Relaxed structures from a DFT study of these cases:
- bulk wurtzite Al0.86Sc0.14N; ordered alloy with zigzag chains of the rarer cation, stress-free
- bulk hcp Ru; stress-free
- a shorted capacitor of wurtzite Al0.86Sc0.14N (0001) between Ru(0001) electrodes; 8 cation planes thick, ordered alloy with zigzag chains of the rarer cation, hcp Ru strained to fit the film, abrupt single-domain model

They can include metastable forms, forms that only their symmetry keeps from distorting, and reference structures, such as a clean host or a free molecule. Many lattices were held, and may come from another functional. Learned potentials proposed many of the starting structures, and made any amorphous part.

A periodic stack of film and electrode (48 Al, 56 N, 54 Ru and 8 Sc atoms), relaxed in r2SCAN+rVV10 with its third lattice vector free:
166
Lattice="8.3742 0 0 -4.2013 7.2682 0 3.577 -1.4524 32.7831" pbc="T T T"
Al -1.146 6.199 0.017
N 2.45 2.24 1.849
N -0.596 3.039 1.849
N 5.347 1.046 1.858
N 4.83 4.142 1.877
N 1.786 5.158 1.87
N -1.073 6.091 1.908
N 8.218 -0.058 2.069
Sc 1.85 0.341 2.41
Al 7.097 1.394 2.495
Al 4.208 2.453 2.464
Al 1.171 3.467 2.453
Al -1.76 4.445 2.454
Al 3.552 5.426 2.477
Al 0.651 6.549 2.456
N 7.039 1.492 4.363
N 4.187 2.405 4.353
N 1.14 3.42 4.352
N -1.793 4.494 4.356
N 3.528 5.318 4.354
N 0.656 6.546 4.358
N 1.936 0.354 4.545
Sc 8.305 -0.046 4.895
Al 4.81 4.09 4.949
Al -1.117 6.169 4.947
Al 5.323 1.029 4.957
Al 2.421 2.137 4.959
Al -0.634 3.118 4.959
Al 1.764 5.114 4.953
N 2.449 2.244 6.838
N 4.836 4.141 6.848
N 1.784 5.153 6.844
N -1.062 6.072 6.83
N 5.324 1.023 6.854
N -0.6 3.062 6.853
N 8.233 -0.059 7.029
Sc 1.871 0.336 7.366
Al 7.092 1.394 7.45
Al 1.169 3.469 7.446
Al -1.761 4.448 7.444
Al 3.551 5.423 7.445
Al 0.649 6.534 7.442
Al 4.209 2.451 7.45
N 7.037 1.492 9.326
N 4.19 2.41 9.341
N 1.143 3.419 9.345
N -1.796 4.504 9.342
N 3.525 5.317 9.322
N 0.65 6.539 9.343
N 1.948 0.353 9.497
Sc 8.313 -0.043 9.838
Al 5.327 1.028 9.932
Al 2.423 2.131 9.937
Al -0.636 3.116 9.934
Al 4.806 4.097 9.932
Al 1.769 5.114 9.94
Al -1.119 6.174 9.939
N 5.327 1.022 11.834
N 2.446 2.232 11.818
N -0.603 3.058 11.832
N 4.828 4.147 11.833
N 1.788 5.155 11.832
N -1.069 6.077 11.818
N 8.228 -0.061 11.952
Sc 1.844 0.331 12.353
Al 7.103 1.377 12.419
Al 4.208 2.45 12.42
Al 1.171 3.468 12.415
Al 6.609 4.445 12.416
Al 3.555 5.445 12.429
Al 0.646 6.533 12.419
N 7.061 1.465 14.3
N 4.196 2.416 14.315
N 1.152 3.423 14.314
N 6.577 4.496 14.313
N 3.538 5.357 14.319
N 0.646 6.535 14.325
N 1.917 0.346 14.475
Al 5.335 1.027 14.894
Al 2.424 2.121 14.904
Al 7.743 3.11 14.888
Al 4.809 4.109 14.907
Al 1.775 5.112 14.915
Al -1.132 6.173 14.913
Sc 8.312 -0.031 14.953
N 5.34 1.022 16.792
N 2.46 2.229 16.769
N 7.78 3.051 16.778
N 4.84 4.167 16.826
N 1.803 5.147 16.834
N -1.08 6.083 16.782
N 8.207 -0.043 17.133
Al 4.834 -0.742 17.406
Al 4.229 2.448 17.414
Al 1.176 3.445 17.423
Al 6.641 4.437 17.427
Sc 1.881 0.367 17.46
Al 7.064 1.432 17.497
Al 3.562 5.424 17.506
Ru 7.952 0.031 19.712
Ru 2.229 4.814 19.838
Ru 5.128 4.796 19.85
Ru 5.053 0.018 19.894
Ru 3.703 2.392 19.935
Ru 0.906 2.478 19.901
Ru 6.487 2.465 19.884
Ru -0.524 4.854 19.889
Ru 2.354 -0.008 19.991
Ru 3.684 5.673 21.849
Ru 6.528 0.81 21.879
Ru 9.26 0.795 21.902
Ru 5.077 3.238 21.923
Ru 7.887 3.244 21.909
Ru 2.282 3.255 21.913
Ru 6.462 5.621 21.932
Ru 0.908 5.698 21.907
Ru 3.714 0.823 21.97
Ru 2.291 0.007 23.99
Ru 5.117 0.023 23.988
Ru 7.889 -0.008 23.974
Ru 0.899 2.417 23.982
Ru 3.681 2.441 23.994
Ru 6.49 2.424 23.982
Ru -0.484 4.862 23.982
Ru 2.304 4.87 23.971
Ru 5.063 4.853 23.984
Ru 3.704 0.826 26.092
Ru 6.506 0.81 26.104
Ru 9.269 0.821 26.102
Ru 5.083 3.239 26.096
Ru 2.275 3.261 26.1
Ru 7.884 3.267 26.097
Ru 3.69 5.644 26.107
Ru 0.919 5.672 26.099
Ru 6.492 5.662 26.097
Ru 6.484 2.439 28.148
Ru 5.118 0.03 28.195
Ru 7.909 -0.032 28.178
Ru 10.681 0.038 28.171
Ru 3.636 2.433 28.174
Ru 9.229 2.438 28.199
Ru 5.102 4.827 28.173
Ru -0.461 4.912 28.193
Ru 2.292 4.856 28.21
Ru 6.628 0.854 30.129
Ru 5.034 3.092 30.126
Ru 6.501 5.754 30.143
Ru 9.223 0.776 30.241
Ru 3.7 0.856 30.188
Ru 2.152 3.225 30.208
Ru 7.731 3.394 30.162
Ru 3.803 5.509 30.205
Ru 1.005 5.784 30.259
N 10.586 0.057 31.964
N 7.751 0.968 32.142
N 4.722 1.986 32.149
N 7.106 3.876 32.157
N 1.8 3.075 32.289
N 4.184 5.121 32.276
N 5.47 -1.117 32.423
Al 8.877 -0.419 32.741
Al 2.943 1.69 32.733
Sc 7.666 5.783 32.708
Al 5.971 0.665 32.753
Al 8.393 2.65 32.757
Al 5.331 3.69 32.766
